Relaxed structures: amorphous Hf79Si13Al8 oxide

A learned potential made each cell by melting and quenching, and DFT then relaxed it at 0 K.

A cell of the glass, with its volume free (Al4Hf27O68Si4), relaxed in r2SCAN+rVV10:
103
Lattice="10.7459 0 0 0 10.7459 0 0 0 10.7459" pbc="T T T"
O 6.295 3.749 0.027
Al 5.993 10.737 0.231
Hf 10.457 1.495 0.365
O 3.584 5.029 0.668
O 8.9 8.632 0.658
O 9.228 3.452 0.76
O 6.307 9.126 0.817
O 5.971 6.648 0.904
Hf 7.478 2.254 1.138
Hf 1.93 6.321 1.08
O 1.054 0.048 1.192
O 3.117 1.892 1.235
O 8.709 6.127 1.283
Al 2.953 3.58 1.469
O 8.902 0.988 1.646
O 5.885 1.156 1.616
Hf 5.456 4.868 1.581
O 0.569 7.947 1.612
O 3.674 10.2 1.577
Si 8.839 4.615 1.829
O 3.292 7.62 1.828
O 1.507 4.498 1.967
O 7.336 4.042 2.33
Hf 5.296 8.025 2.341
Hf 1.971 9.312 2.398
O 0.204 2.148 2.45
Hf 9.124 7.841 2.483
O 4.371 3.441 2.651
Hf 4.198 1.111 2.832
O 9.761 4.61 3.183
O 5.1 5.873 3.249
O 8.734 9.666 3.156
O 7.212 7.437 3.321
O 5.65 9.983 3.344
Hf 9.954 0.719 3.57
O 0.519 9.973 3.681
Hf 0.91 3.48 3.789
Al 7.293 10.312 3.809
O 7.91 1.244 4.045
O 2.656 2.329 4.046
O 10.15 7.154 4.121
O 1.943 8.092 4.072
O 3.227 10.546 4.197
O 2.484 4.933 4.416
O 4.711 7.886 4.399
O 5.254 1.728 4.472
Al 9.737 5.555 4.711
Hf 4.139 3.743 4.826
Hf 6.353 6.212 4.874
O 0.356 1.8 4.976
O 6.188 4.112 5.051
Hf 2.971 6.785 5.132
Hf 0.296 8.697 5.327
Hf 4.816 9.7 5.313
Hf 6.945 2.312 5.446
O 0.049 4.368 5.45
O 8.242 5.676 5.55
O 7.029 9.688 5.492
O 9.608 10.367 5.49
Hf 2.226 1.119 5.751
O 4.463 5.654 6.008
O 1.326 7.008 6.289
O 1.474 10.007 6.345
O 3.649 2.614 6.422
O 9.14 8.173 6.435
Si 8.454 9.66 6.382
O 8.625 2.584 6.594
O 3.844 8.346 6.639
O 3.949 0.112 6.665
O 6.505 7.101 6.683
O 6.354 1.121 6.935
Hf 10.336 3.424 7.278
O 1.255 2.191 7.403
Hf 8.334 6.595 7.555
O 9.966 5.418 7.683
O 8.284 10.33 7.813
Hf 4.836 6.867 7.925
Hf 4.593 1.471 8.039
Hf 2.387 9.219 8.027
Hf 1.051 6.337 8.282
O 0.535 8.388 8.277
Hf 7.997 1.464 8.361
O 6.406 2.972 8.37
O 1.361 4.321 8.504
O 2.624 0.429 8.586
O 2.912 7.123 8.567
Si 1.981 2.836 8.775
O 4.924 5.135 8.851
O 9.61 2.479 8.99
O 3.552 2.833 9.069
O 7.431 5.48 9.08
O 8.943 7.675 9.138
O 5.993 7.98 9.082
Si 6.253 4.339 9.233
O 4.753 0.332 9.817
O 10.161 10.673 9.939
O 2.029 9.229 10.139
O 7.299 1.036 10.226
O 1.379 2.191 10.159
Hf 10.603 8.774 10.212
O 0.782 6.542 10.256
Hf 7.354 7.595 10.462
Hf 2.712 0.379 10.616

A cell of the glass, with its volume free (Al2Hf27O65Si4), relaxed in r2SCAN+rVV10:
98
Lattice="10.6896 0 0 0 10.6896 0 0 0 10.6896" pbc="T T T"
O 2.779 2.239 0.13
Hf 0.579 2.434 0.088
O 3.151 6.561 0.106
O 6.147 4.953 0.191
Hf 5.545 10.588 0.343
O 9.895 1.156 0.802
Si 8.333 1.467 0.81
O 7.546 0.024 0.977
O 1.905 9.485 0.978
O 0.532 6.9 1.224
Hf 7.21 6.475 1.27
O 8.573 8.234 1.348
O 3.712 4.402 1.402
O 4.786 9.177 1.365
Hf 1.626 5.25 1.598
O 5.191 1.36 1.681
O 0.233 3.644 1.803
Hf 3.51 2.472 1.945
O 7.973 2.497 2.005
O 1.621 1.228 2.167
O 5.406 6.524 2.349
Si 1.51 10.229 2.338
Hf 9.824 7.413 2.712
O 8.395 6.103 2.79
O 2.771 6.541 2.804
Hf 4.145 8.083 2.895
O 0.103 9.705 2.99
Hf 6.661 1.779 3.224
O 2.375 3.812 3.211
O 5.11 3.293 3.388
O 2.702 9.877 3.401
Hf 0.642 2.643 3.457
Hf 4.098 5.161 3.574
O 0.339 5.932 3.706
O 7.591 0.076 3.888
O 9.981 1.491 4.252
O 4.909 9.203 4.403
O 9.362 8.236 4.53
O 4.989 1.029 4.682
O 4.45 6.779 4.661
Hf 9.605 10.315 4.683
O 1.951 1.655 4.779
O 7.244 2.671 4.939
Si 10.608 5.374 5.148
O 10.682 3.73 5.165
Hf 3.15 10.665 5.304
Hf 6.455 10.148 5.446
Hf 5.231 2.909 5.531
O 3.852 4.376 5.487
O 9.042 5.756 5.565
O 2.578 8.705 5.876
O 6.626 8.099 6.002
O 6.256 4.644 6.196
Hf 4.554 7.966 6.22
O 8.363 9.872 6.24
O 0.159 0.026 6.347
Hf 0.704 1.983 6.422
Hf 8.176 3.966 6.376
Hf 8.633 7.782 6.409
O 0.79 5.769 6.454
O 4.583 10.035 6.636
O 9.331 2.254 6.996
O 6.435 0.738 7.08
O 2.465 0.916 7.09
Hf 1.607 7.468 7.207
O 10.448 8.325 7.166
O 4.432 2.736 7.339
O 3.51 6.554 7.292
Hf 4.605 4.888 7.498
O 1.466 3.341 7.786
O 7.17 3.235 8.006
O 9 5.044 8.01
Hf 7.937 1.342 8.25
Al 5.366 10.336 8.185
O 5.258 8.475 8.301
O 7.961 7.961 8.43
Hf 0.379 10.091 8.387
O 6.083 5.998 8.497
Hf 3.071 2.099 8.728
Hf 0.273 4.754 8.657
O 2.032 8.915 8.666
Si 6.431 7.525 8.895
O 9.239 0.023 8.997
O 1.029 6.553 8.951
O 1.085 1.157 9.193
O 3.946 4.196 9.256
O 6.767 10.337 9.337
O 4.382 0.544 9.384
O 9.801 3.342 9.71
Hf 7.845 4.302 9.678
O 10.444 8.815 9.957
O 7.609 2.152 10.193
Hf 8.48 9.127 10.213
O 1.301 4.406 10.405
Hf 1.628 7.886 10.447
O 6.609 7.893 10.475
Al 4.358 5.206 10.663
O 8.603 5.782 10.663

A cell of the glass, with its volume free (Al2Hf26O65Si5), relaxed in r2SCAN+rVV10:
98
Lattice="10.8434 0 0 0 10.8434 0 0 0 10.8434" pbc="T T T"
Hf 9.264 9.395 0.18
Hf 6.25 4.475 0.258
O 10.333 7.677 0.414
O 6.085 10.366 0.428
O 4.039 4.576 0.709
O 5.878 6.601 0.701
O 2.067 7.356 0.795
O 0.313 10.044 0.93
O 9.791 4.731 1.133
Hf 3.906 6.6 1.063
Hf 7.111 1.156 1.189
Hf 0.409 6.025 1.156
Hf 6.542 8.454 1.349
Hf 3.173 2.83 1.511
O 4.854 1.711 1.741
O 8.623 2.558 1.739
O 1.624 1.572 1.776
Hf 10.664 2.826 1.768
O 1.498 4.176 1.754
O 4.524 8.402 1.855
O 8.35 9.809 1.938
O 6.43 4.334 2.582
Hf 0.973 10.77 2.645
O 2.69 9.8 2.923
O 3.84 6.067 3.026
O 7.261 7.816 3.037
O 10.296 1.154 3.147
Si 4.218 9.328 3.158
O 5.476 10.322 3.167
O 7.08 1.591 3.298
O 0.601 6.172 3.311
Hf 8.077 3.342 3.548
Al 4.977 4.778 3.503
O 4.021 3.257 3.588
O 10.104 3.704 3.571
Al 8.453 8.975 3.582
Hf 5.17 1.419 3.727
O 10.089 8.33 3.851
Si 0.295 7.309 4.477
O 3.465 0.75 4.551
O 1.461 2.487 4.605
Hf 0.773 4.469 4.668
O 4.14 8.658 4.659
O 0.829 10.64 4.748
O 1.742 7.962 4.863
O 8.256 9.95 5.028
O 8.125 4.855 5.116
O 5.257 5.642 5.054
Hf 3.426 6.704 5.134
Hf 10.534 1.502 5.174
O 8.635 2.251 5.315
O 2.66 4.81 5.284
Hf 2.518 9.993 5.534
Hf 3.193 2.504 5.718
O 5.255 2.343 5.773
O 0.108 6.232 5.757
O 7.525 7.721 6.14
O 10.808 3.421 6.24
Hf 6.773 5.94 6.28
Si 8.21 9.149 6.435
Hf 8.871 3.734 6.719
O 2.914 0.759 6.853
O 9.754 8.721 6.913
O 3.556 7.287 7.022
O 10.216 0.479 7.057
O 6.928 4.071 7.232
O 1.442 9.577 7.154
Si 10.766 9.818 7.534
O 7.539 9.964 7.671
Hf 5.635 2.683 7.846
O 3.636 2.974 7.751
O 2.048 4.941 7.911
O 5.779 6.391 7.923
O 9.541 5.243 8.011
Hf 0.537 6.106 7.956
Si 4.492 7.223 8.378
O 8.9 2.723 8.502
O 5.308 0.873 8.704
O 1.087 1.424 8.819
O 1.07 7.727 8.823
Hf 2.94 0.968 8.918
O 4.93 8.703 8.885
Hf 10.018 1.221 9.184
O 10.5 9.899 9.203
O 5.244 4.092 9.289
Hf 3.262 4.35 9.347
Hf 6.332 9.996 9.269
O 3.735 6.435 9.638
Hf 9.503 4.318 9.92
O 0.471 5.342 9.99
O 2.721 10.162 9.972
O 7.798 5.157 10.237
O 3.025 2.544 10.33
O 8.531 0.418 10.445
O 7.587 8.551 10.362
Hf 1.37 8.818 10.398
O 10.422 2.57 10.618
O 6.698 2.57 10.795

A cell of the glass, with its volume free (Al4Hf26O66Si4), relaxed in r2SCAN+rVV10:
100
Lattice="10.8559 0 0 0 10.8559 0 0 0 10.8559" pbc="T T T"
Hf 5.565 7.492 0.029
O 7.137 6.219 0.545
O 3.655 6.814 0.526
O 10.726 8.115 0.454
O 5.794 4.015 0.835
O 1.14 5.734 0.897
Hf 4.006 4.807 0.971
O 0.989 3.013 1.054
O 5.418 9.129 1.078
O 0.743 10.663 1.319
Hf 10.128 4.153 1.385
O 8.105 3.804 1.482
O 3.658 10.81 1.549
Al 0.384 1.452 1.714
O 9.405 6.126 1.693
O 6.86 0.875 1.816
O 9.703 2.14 2
Hf 0.439 7.1 2.314
Hf 7.079 5.265 2.414
O 1.936 8.335 2.412
O 3.367 3.767 2.648
Hf 5.505 10.537 2.587
O 5.153 5.813 2.785
Hf 7.799 2.199 2.887
Hf 2.178 10.259 2.912
O 1.487 1.463 3.116
O 0.331 4.832 3.191
O 6.386 3.605 3.446
Hf 1.644 3.394 3.648
O 6.761 9.328 3.698
O 7.848 6.341 4.008
O 3.953 10.543 4.043
O 9.076 3.74 4.129
O 10.529 7.201 4.12
Hf 4.645 4.375 4.197
O 6.238 0.99 4.368
O 8.837 1.192 4.382
O 1.046 9.911 4.514
Al 7.308 7.927 4.554
Hf 9.753 5.552 4.836
O 2.655 4.551 5.031
O 8.662 8.936 5.31
Hf 7.63 10.739 5.344
O 4.316 2.692 5.461
O 0.687 2.762 5.464
Hf 4.582 0.727 5.695
Hf 9.515 2.571 5.806
O 5.775 4.733 5.821
O 6.396 7.564 5.991
O 2.669 0.396 6.347
Hf 1.578 9.444 6.27
O 0.249 5.161 6.423
O 3.259 8.398 6.37
O 5.934 10.172 6.393
O 8.575 4.358 6.498
O 8.991 6.669 6.529
Si 9.292 8.257 6.669
Hf 1.824 3.897 6.822
O 8.666 0.892 6.868
O 10.809 8.508 6.939
Al 5.212 3.427 6.976
Hf 7.033 5.795 6.987
Hf 4.954 8.591 7.266
O 5.532 1.753 7.457
O 3.771 4.322 7.655
O 5.176 6.578 7.71
O 8.218 8.707 7.81
O 9.964 2.853 7.863
O 2.253 2.182 7.971
Si 2.518 0.545 8.073
O 1.112 10.511 8.086
O 6.334 4.17 8.195
Hf 9.973 5.004 8.173
O 3.873 10.458 8.283
Si 4.165 5.636 8.56
O 1.01 4.272 8.737
O 2.781 6.412 8.766
Hf 9.137 1.35 8.876
O 8.044 5.909 8.879
Al 6.178 1.323 9.041
O 7.295 10.81 9.026
O 10.686 6.667 9.222
Si 8.138 9.468 9.226
O 5.13 8.643 9.355
O 9.6 10.139 9.461
O 7.569 2.392 9.6
O 2.359 0.711 9.917
Hf 1.627 2.747 9.921
O 5.109 5.528 9.911
O 10.742 1.431 10.122
Hf 7.05 4.355 10.121
O 2.235 8.968 10.209
Hf 0.645 10.206 10.225
O 5.098 1.012 10.297
O 9.444 4.585 10.324
Hf 1.701 7.024 10.303
O 7.796 8.389 10.362
O 3.199 3.715 10.452
Hf 4.06 10.271 10.456
Hf 9.171 6.829 10.63
